Relaxed structures from a DFT study of RhOCp adsorbed on Rh(211)

They can include metastable forms and reference structures, such as a clean host or a free molecule. Learned potentials proposed many of the starting structures, and made any amorphous part.

A slab (C5H5ORh73), relaxed in rev-vdW-DF2 with the first 36 atoms held:
84
Lattice="10.4379 0 0 -2.0876 10.227 0 0 0 25" pbc="T T F"
Rh 9.394 0.852 6
Rh 7.307 2.557 6
Rh 5.219 4.261 6
Rh 3.131 5.966 6
Rh 1.044 7.67 6
Rh -1.044 9.375 6
Rh 3.479 0 6.778
Rh 1.392 1.704 6.778
Rh -0.696 3.409 6.778
Rh 7.654 5.114 6.778
Rh 5.567 6.818 6.778
Rh 3.479 8.523 6.778
Rh 5.915 0.852 7.556
Rh 3.827 2.557 7.556
Rh 1.74 4.261 7.556
Rh -0.348 5.966 7.556
Rh 8.002 7.67 7.556
Rh 5.915 9.375 7.556
Rh 0 0 8.334
Rh 8.35 1.704 8.334
Rh 6.263 3.409 8.334
Rh 4.175 5.114 8.334
Rh 2.088 6.818 8.334
Rh 0 8.523 8.334
Rh 2.436 0.852 9.112
Rh 0.348 2.557 9.112
Rh 8.698 4.261 9.112
Rh 6.611 5.966 9.112
Rh 4.523 7.67 9.112
Rh 2.436 9.375 9.112
Rh 6.959 0 9.89
Rh 4.871 1.704 9.89
Rh 2.783 3.409 9.89
Rh 0.696 5.114 9.89
Rh -1.392 6.818 9.89
Rh 6.959 8.523 9.89
Rh 7.298 2.542 10.647
Rh 3.121 5.953 10.65
Rh 9.384 0.837 10.668
Rh 5.209 4.245 10.665
Rh 1.037 7.661 10.653
Rh -1.05 9.369 10.652
Rh 1.381 1.69 11.406
Rh 9.713 3.401 11.434
Rh 7.64 5.094 11.431
Rh 5.554 6.803 11.412
Rh 3.468 8.501 11.4
Rh 1.382 10.213 11.395
Rh 5.916 0.843 12.174
Rh 3.842 2.544 12.201
Rh 1.735 4.264 12.185
Rh -0.363 5.967 12.186
Rh 8.006 7.673 12.182
Rh 5.921 9.372 12.217
Rh 8.395 1.706 12.998
Rh 6.244 3.428 12.995
Rh 4.161 5.107 13.02
Rh 2.083 6.82 13.033
Rh -0.001 8.548 13.023
Rh 8.346 10.22 13.026
Rh 2.448 0.849 13.7
Rh 0.36 2.554 13.717
Rh 6.581 5.965 13.734
Rh 4.492 7.689 13.68
Rh 2.396 9.338 13.683
Rh 8.638 4.262 13.917
Rh 2.764 3.36 14.424
Rh 0.716 5.054 14.411
Rh -1.31 6.852 14.446
Rh 4.821 1.671 14.529
Rh 6.908 8.457 14.497
Rh 4.848 10.188 14.515
Rh 7.273 2.423 15.19
C 6.595 5.716 15.82
C 7.85 4.91 15.918
O 6.068 1.032 15.962
H 5.637 5.259 16.089
C 6.894 7.113 16.223
C 8.904 5.866 16.339
H 7.79 3.955 16.516
C 8.323 7.171 16.506
H -0.606 5.545 16.819
H 6.163 7.694 16.801
H 8.804 7.997 17.031

A slab (C5H5ORh73), relaxed in rev-vdW-DF2 with the first 36 atoms held:
84
Lattice="10.4379 0 0 -2.0876 10.227 0 0 0 25" pbc="T T F"
Rh 9.394 0.852 6
Rh 7.307 2.557 6
Rh 5.219 4.261 6
Rh 3.131 5.966 6
Rh 1.044 7.67 6
Rh -1.044 9.375 6
Rh 3.479 0 6.778
Rh 1.392 1.704 6.778
Rh -0.696 3.409 6.778
Rh 7.654 5.114 6.778
Rh 5.567 6.818 6.778
Rh 3.479 8.523 6.778
Rh 5.915 0.852 7.556
Rh 3.827 2.557 7.556
Rh 1.74 4.261 7.556
Rh -0.348 5.966 7.556
Rh 8.002 7.67 7.556
Rh 5.915 9.375 7.556
Rh 0 0 8.334
Rh 8.35 1.704 8.334
Rh 6.263 3.409 8.334
Rh 4.175 5.114 8.334
Rh 2.088 6.818 8.334
Rh 0 8.523 8.334
Rh 2.436 0.852 9.112
Rh 0.348 2.557 9.112
Rh 8.698 4.261 9.112
Rh 6.611 5.966 9.112
Rh 4.523 7.67 9.112
Rh 2.436 9.375 9.112
Rh 6.959 0 9.89
Rh 4.871 1.704 9.89
Rh 2.783 3.409 9.89
Rh 0.696 5.114 9.89
Rh -1.392 6.818 9.89
Rh 6.959 8.523 9.89
Rh 7.294 2.545 10.647
Rh -1.055 9.362 10.65
Rh 9.38 0.839 10.665
Rh 5.206 4.248 10.667
Rh 3.127 5.959 10.652
Rh 1.036 7.662 10.652
Rh 1.379 1.689 11.412
Rh 9.726 3.391 11.431
Rh 7.652 5.084 11.434
Rh 5.554 6.804 11.406
Rh 3.467 8.51 11.395
Rh 1.373 10.212 11.4
Rh 5.905 0.852 12.174
Rh 3.823 2.562 12.217
Rh 1.741 4.265 12.182
Rh -0.344 5.952 12.186
Rh 8.006 7.667 12.185
Rh 5.899 9.387 12.201
Rh 8.372 1.69 12.994
Rh 6.254 3.453 12.998
Rh 4.168 5.107 13.026
Rh 2.112 6.823 13.023
Rh 0.003 8.519 13.033
Rh 8.346 10.212 13.02
Rh 2.459 0.827 13.681
Rh 0.352 2.528 13.735
Rh 6.605 5.978 13.717
Rh 4.517 7.682 13.7
Rh 2.407 9.329 13.683
Rh 8.71 4.203 13.916
Rh 0.713 5.201 14.444
Rh 8.984 6.826 14.411
Rh 6.914 8.494 14.424
Rh 4.836 1.674 14.514
Rh 2.728 3.347 14.498
Rh 4.847 10.171 14.53
Rh 7.181 2.497 15.189
C 0.101 2.498 15.822
C 9.499 3.567 15.918
O 6.06 1.039 15.962
H -0.156 1.468 16.09
C 1.409 3.07 16.224
C -0.213 4.791 16.338
H 8.574 3.319 16.515
C 1.181 4.482 16.506
H 2.126 2.471 16.802
H -0.712 5.638 16.814
H 1.895 5.119 17.03

A slab (C5H5ORh73), relaxed in rev-vdW-DF2 with the first 36 atoms held:
84
Lattice="10.4379 0 0 -2.0876 10.227 0 0 0 25" pbc="T T F"
Rh 9.394 0.852 6
Rh 7.307 2.557 6
Rh 5.219 4.261 6
Rh 3.131 5.966 6
Rh 1.044 7.67 6
Rh -1.044 9.375 6
Rh 3.479 0 6.778
Rh 1.392 1.704 6.778
Rh -0.696 3.409 6.778
Rh 7.654 5.114 6.778
Rh 5.567 6.818 6.778
Rh 3.479 8.523 6.778
Rh 5.915 0.852 7.556
Rh 3.827 2.557 7.556
Rh 1.74 4.261 7.556
Rh -0.348 5.966 7.556
Rh 8.002 7.67 7.556
Rh 5.915 9.375 7.556
Rh 0 0 8.334
Rh 8.35 1.704 8.334
Rh 6.263 3.409 8.334
Rh 4.175 5.114 8.334
Rh 2.088 6.818 8.334
Rh 0 8.523 8.334
Rh 2.436 0.852 9.112
Rh 0.348 2.557 9.112
Rh 8.698 4.261 9.112
Rh 6.611 5.966 9.112
Rh 4.523 7.67 9.112
Rh 2.436 9.375 9.112
Rh 6.959 0 9.89
Rh 4.871 1.704 9.89
Rh 2.783 3.409 9.89
Rh 0.696 5.114 9.89
Rh -1.392 6.818 9.89
Rh 6.959 8.523 9.89
Rh 5.215 4.255 10.648
Rh 3.115 5.954 10.644
Rh 9.382 0.84 10.652
Rh 7.297 2.547 10.661
Rh 1.036 7.662 10.65
Rh -1.05 9.369 10.655
Rh 1.368 1.686 11.399
Rh 9.721 3.391 11.423
Rh 5.558 6.792 11.428
Rh 3.462 8.502 11.402
Rh 1.381 10.217 11.388
Rh 7.639 5.104 11.457
Rh 5.904 0.863 12.19
Rh 3.825 2.556 12.171
Rh 1.751 4.244 12.186
Rh -0.345 5.952 12.171
Rh 8.008 7.662 12.179
Rh 5.914 9.374 12.169
Rh 8.348 1.696 13.022
Rh 6.305 3.389 12.974
Rh 4.169 5.148 12.989
Rh 2.082 6.81 13.019
Rh 0.012 8.516 13.025
Rh -2.087 10.223 13.041
Rh 2.398 0.802 13.68
Rh 0.352 2.539 13.695
Rh 4.504 7.692 13.709
Rh 2.419 9.373 13.688
Rh 8.696 4.22 13.843
Rh 6.554 6.003 13.963
Rh 0.724 5.05 14.403
Rh 9.044 6.78 14.41
Rh 6.906 8.563 14.405
Rh 4.821 10.203 14.414
Rh 4.834 1.603 14.521
Rh 2.759 3.381 14.511
Rh 5.174 4.141 15.166
O 3.965 2.69 15.941
C 8.304 4.272 15.992
C 8.312 5.758 16.074
C 6.906 6.158 16.249
H 9.171 3.703 16.348
C 6.983 3.837 16.488
H 6.641 7.159 16.604
H 9.102 6.269 16.673
C 6.18 4.992 16.767
H 6.835 2.852 16.931
H 5.403 5.064 17.536

A slab (C5H5ORh73), relaxed in rev-vdW-DF2 with the first 36 atoms held:
84
Lattice="10.4379 0 0 -2.0876 10.227 0 0 0 25" pbc="T T F"
Rh 9.394 0.852 6
Rh 7.307 2.557 6
Rh 5.219 4.261 6
Rh 3.131 5.966 6
Rh 1.044 7.67 6
Rh -1.044 9.375 6
Rh 3.479 0 6.778
Rh 1.392 1.704 6.778
Rh -0.696 3.409 6.778
Rh 7.654 5.114 6.778
Rh 5.567 6.818 6.778
Rh 3.479 8.523 6.778
Rh 5.915 0.852 7.556
Rh 3.827 2.557 7.556
Rh 1.74 4.261 7.556
Rh -0.348 5.966 7.556
Rh 8.002 7.67 7.556
Rh 5.915 9.375 7.556
Rh 0 0 8.334
Rh 8.35 1.704 8.334
Rh 6.263 3.409 8.334
Rh 4.175 5.114 8.334
Rh 2.088 6.818 8.334
Rh 0 8.523 8.334
Rh 2.436 0.852 9.112
Rh 0.348 2.557 9.112
Rh 8.698 4.261 9.112
Rh 6.611 5.966 9.112
Rh 4.523 7.67 9.112
Rh 2.436 9.375 9.112
Rh 6.959 0 9.89
Rh 4.871 1.704 9.89
Rh 2.783 3.409 9.89
Rh 0.696 5.114 9.89
Rh -1.392 6.818 9.89
Rh 6.959 8.523 9.89
Rh 3.12 5.947 10.645
Rh 1.027 7.659 10.644
Rh -1.052 9.366 10.647
Rh 9.393 0.846 10.653
Rh 7.299 2.545 10.654
Rh 5.207 4.247 10.657
Rh 1.382 1.683 11.406
Rh 9.732 3.384 11.396
Rh 7.638 5.09 11.403
Rh 5.549 6.807 11.413
Rh 3.468 8.514 11.386
Rh 1.387 10.198 11.434
Rh 5.896 0.847 12.188
Rh 3.805 2.573 12.214
Rh 1.737 4.257 12.203
Rh -0.347 5.947 12.193
Rh 8.008 7.666 12.173
Rh 5.913 9.371 12.176
Rh 2.044 6.815 12.925
Rh 0.011 0.006 13.04
Rh 8.349 1.706 13.041
Rh 6.251 3.408 13.034
Rh 4.204 5.101 13.005
Rh -0.009 8.511 13.02
Rh 2.456 0.813 13.694
Rh 0.335 2.531 13.68
Rh 8.682 4.254 13.683
Rh 6.609 5.969 13.706
Rh 4.559 7.691 13.776
Rh 2.42 9.309 13.825
Rh 6.982 0.041 14.417
Rh 4.844 1.67 14.427
Rh 9.005 6.786 14.415
Rh 6.986 8.506 14.413
Rh 2.781 3.401 14.555
Rh 0.615 5.077 14.567
Rh 3.014 6.062 15.145
O 3.253 8.082 15.261
C 1.734 3.06 16.423
C 0.502 3.878 16.407
H -0.492 3.447 16.527
H 1.717 1.985 16.609
C 2.828 3.929 16.76
C 0.858 5.22 16.762
C 2.307 5.285 16.968
H 3.792 3.596 17.143
H 0.167 5.974 17.139
H 2.758 5.979 17.686

A slab (C5H5ORh73), relaxed in rev-vdW-DF2 with the first 36 atoms held:
84
Lattice="10.4379 0 0 -2.0876 10.227 0 0 0 25" pbc="T T F"
Rh 9.394 0.852 6
Rh 7.307 2.557 6
Rh 5.219 4.261 6
Rh 3.131 5.966 6
Rh 1.044 7.67 6
Rh -1.044 9.375 6
Rh 3.479 0 6.778
Rh 1.392 1.704 6.778
Rh -0.696 3.409 6.778
Rh 7.654 5.114 6.778
Rh 5.567 6.818 6.778
Rh 3.479 8.523 6.778
Rh 5.915 0.852 7.556
Rh 3.827 2.557 7.556
Rh 1.74 4.261 7.556
Rh -0.348 5.966 7.556
Rh 8.002 7.67 7.556
Rh 5.915 9.375 7.556
Rh 0 0 8.334
Rh 8.35 1.704 8.334
Rh 6.263 3.409 8.334
Rh 4.175 5.114 8.334
Rh 2.088 6.818 8.334
Rh 0 8.523 8.334
Rh 2.436 0.852 9.112
Rh 0.348 2.557 9.112
Rh 8.698 4.261 9.112
Rh 6.611 5.966 9.112
Rh 4.523 7.67 9.112
Rh 2.436 9.375 9.112
Rh 6.959 0 9.89
Rh 4.871 1.704 9.89
Rh 2.783 3.409 9.89
Rh 0.696 5.114 9.89
Rh -1.392 6.818 9.89
Rh 6.959 8.523 9.89
Rh 7.298 2.544 10.648
Rh 3.122 5.955 10.645
Rh 9.378 0.837 10.666
Rh 5.206 4.248 10.654
Rh 1.037 7.665 10.656
Rh -1.057 9.364 10.662
Rh 1.368 1.689 11.424
Rh 9.73 3.386 11.432
Rh 7.648 5.095 11.415
Rh 5.555 6.801 11.406
Rh 3.472 8.508 11.393
Rh 1.372 10.211 11.402
Rh 5.917 0.845 12.173
Rh 3.834 2.551 12.199
Rh 1.734 4.253 12.177
Rh -0.347 5.96 12.188
Rh 8.021 7.661 12.198
Rh 5.912 9.379 12.205
Rh 8.385 1.687 13.002
Rh 6.234 3.452 12.977
Rh 4.168 5.124 13.011
Rh 2.109 6.838 13.013
Rh -0.008 8.519 13.044
Rh 8.346 10.226 13.032
Rh 2.44 0.845 13.691
Rh 6.595 5.979 13.702
Rh 4.517 7.687 13.699
Rh 2.407 9.336 13.683
Rh 0.353 2.575 13.847
Rh 8.665 4.208 13.801
Rh 2.827 3.354 14.423
Rh 0.824 5.175 14.426
Rh 6.928 8.481 14.431
Rh 4.832 1.656 14.504
Rh 8.993 6.712 14.523
Rh 4.86 10.17 14.528
Rh 7.175 2.514 15.199
C -0.155 3.163 15.917
C 8.962 3.873 15.896
O 6.061 1.056 15.95
C 9.208 5.32 16.234
H -0.102 2.132 16.295
C 0.838 4.161 16.337
C 0.198 5.436 16.511
H 8.177 3.41 16.591
H 1.809 3.9 16.772
H 8.464 5.871 16.827
H 0.65 6.292 17.013

A slab (C5H5ORh73), relaxed in rev-vdW-DF2 with the first 36 atoms held:
84
Lattice="10.4379 0 0 -2.0876 10.227 0 0 0 25" pbc="T T F"
Rh 9.394 0.852 6
Rh 7.307 2.557 6
Rh 5.219 4.261 6
Rh 3.131 5.966 6
Rh 1.044 7.67 6
Rh -1.044 9.375 6
Rh 3.479 0 6.778
Rh 1.392 1.704 6.778
Rh -0.696 3.409 6.778
Rh 7.654 5.114 6.778
Rh 5.567 6.818 6.778
Rh 3.479 8.523 6.778
Rh 5.915 0.852 7.556
Rh 3.827 2.557 7.556
Rh 1.74 4.261 7.556
Rh -0.348 5.966 7.556
Rh 8.002 7.67 7.556
Rh 5.915 9.375 7.556
Rh 0 0 8.334
Rh 8.35 1.704 8.334
Rh 6.263 3.409 8.334
Rh 4.175 5.114 8.334
Rh 2.088 6.818 8.334
Rh 0 8.523 8.334
Rh 2.436 0.852 9.112
Rh 0.348 2.557 9.112
Rh 8.698 4.261 9.112
Rh 6.611 5.966 9.112
Rh 4.523 7.67 9.112
Rh 2.436 9.375 9.112
Rh 6.959 0 9.89
Rh 4.871 1.704 9.89
Rh 2.783 3.409 9.89
Rh 0.696 5.114 9.89
Rh -1.392 6.818 9.89
Rh 6.959 8.523 9.89
Rh 9.385 0.841 10.648
Rh 7.296 2.54 10.665
Rh 5.206 4.246 10.655
Rh 3.124 5.957 10.659
Rh 1.032 7.654 10.655
Rh -1.058 9.361 10.665
Rh 1.369 1.698 11.433
Rh 9.74 3.385 11.433
Rh 7.641 5.093 11.406
Rh 5.557 6.805 11.39
Rh 3.468 8.51 11.39
Rh 1.374 10.209 11.406
Rh 5.923 0.846 12.199
Rh 3.818 2.567 12.195
Rh 1.743 4.266 12.186
Rh -0.336 5.959 12.195
Rh 7.995 7.677 12.198
Rh 5.914 9.373 12.174
Rh 8.337 1.742 13.002
Rh 6.248 3.406 13.021
Rh 4.183 5.119 13.035
Rh 2.092 6.827 13.035
Rh 0 8.507 13.021
Rh -2.048 10.222 13.002
Rh 2.47 0.817 13.698
Rh 8.657 4.288 13.698
Rh 6.592 5.978 13.693
Rh 4.489 7.628 13.677
Rh 2.451 9.359 13.693
Rh 0.312 2.513 13.919
Rh 4.869 1.641 14.416
Rh 8.985 6.803 14.416
Rh 2.771 3.351 14.457
Rh 0.642 5.09 14.456
Rh 6.931 8.469 14.517
Rh 4.825 10.189 14.518
Rh 9.308 0.746 15.191
O 6.062 9.555 15.96
C 0.468 2.706 16.08
C 1.941 2.636 16.308
C 0.106 4.135 16.308
C 2.437 3.961 16.542
C 1.305 4.886 16.542
H 2.43 1.718 16.637
H -0.145 1.957 16.646
H -0.891 4.431 16.637
H 3.407 4.208 16.976
H 1.354 5.885 16.975
